Relaxed crystal structures

Sn3(PO4)F3 (R3), relaxed in r2SCAN:
{"group": "R3", "cell": {"a": 11.954, "c": 4.64}, "sites": [["Sn", "9b", 0.0961, 0.5487, 0], ["P", "3a", 0, 0, 0.8363], ["O", "3a", 0, 0, 0.5009], ["O", "9b", 0.0851, 0.9445, 0.9358], ["F", "9b", 0.1317, 0.3967, 0.0547]]}

CaMgSn2P4 (I-4), relaxed in r2SCAN:
{"group": "I-4", "cell": {"a": 6.21, "c": 11.173}, "sites": [["Mg", "2a", 0, 0, 0], ["Ca", "2c", 0, 0.5, 0.25], ["Sn", "2b", 0, 0, 0.5], ["Sn", "2d", 0, 0.5, 0.75], ["P", "8g", 0.2735, 0.235, 0.1177]]}

Mg2SnGeP4 (I-42m), relaxed in r2SCAN:
{"group": "I-42m", "cell": {"a": 5.615, "c": 11.865}, "sites": [["Ge", "2a", 0, 0, 0], ["Sn", "2b", 0, 0, 0.5], ["Mg", "4d", 0, 0.5, 0.25], ["P", "8i", 0.2343, 0.2343, 0.1205]]}

Sn3O(PO4)F (P3), relaxed in r2SCAN:
{"group": "P3", "cell": {"a": 6.532, "c": 4.586}, "sites": [["Sn", "3d", 0.3833, 0.3706, 0], ["P", "1a", 0, 0, 0.5347], ["O", "1a", 0, 0, 0.1977], ["O", "3d", 0.1461, 0.2579, 0.6428], ["O", "1b", "1/3", "2/3", 0.9991], ["F", "1c", "2/3", "1/3", 0.6599]]}

NaAlSn2P4 (I-4), relaxed in r2SCAN:
{"group": "I-4", "cell": {"a": 5.824, "c": 11.689}, "sites": [["Al", "2a", 0, 0, 0], ["Na", "2c", 0, 0.5, 0.25], ["Sn", "2b", 0, 0, 0.5], ["Sn", "2d", 0, 0.5, 0.75], ["P", "8g", 0.2485, 0.2293, 0.117]]}

Mg2SnGeP4 (I-4), relaxed in LDA:
{"group": "I-4", "cell": {"a": 5.769, "c": 10.957}, "sites": [["Mg", "2a", 0, 0, 0], ["Mg", "2c", 0, 0.5, 0.25], ["Sn", "2b", 0, 0, 0.5], ["Ge", "2d", 0, 0.5, 0.75], ["P", "8g", 0.2656, 0.2349, 0.131]]}
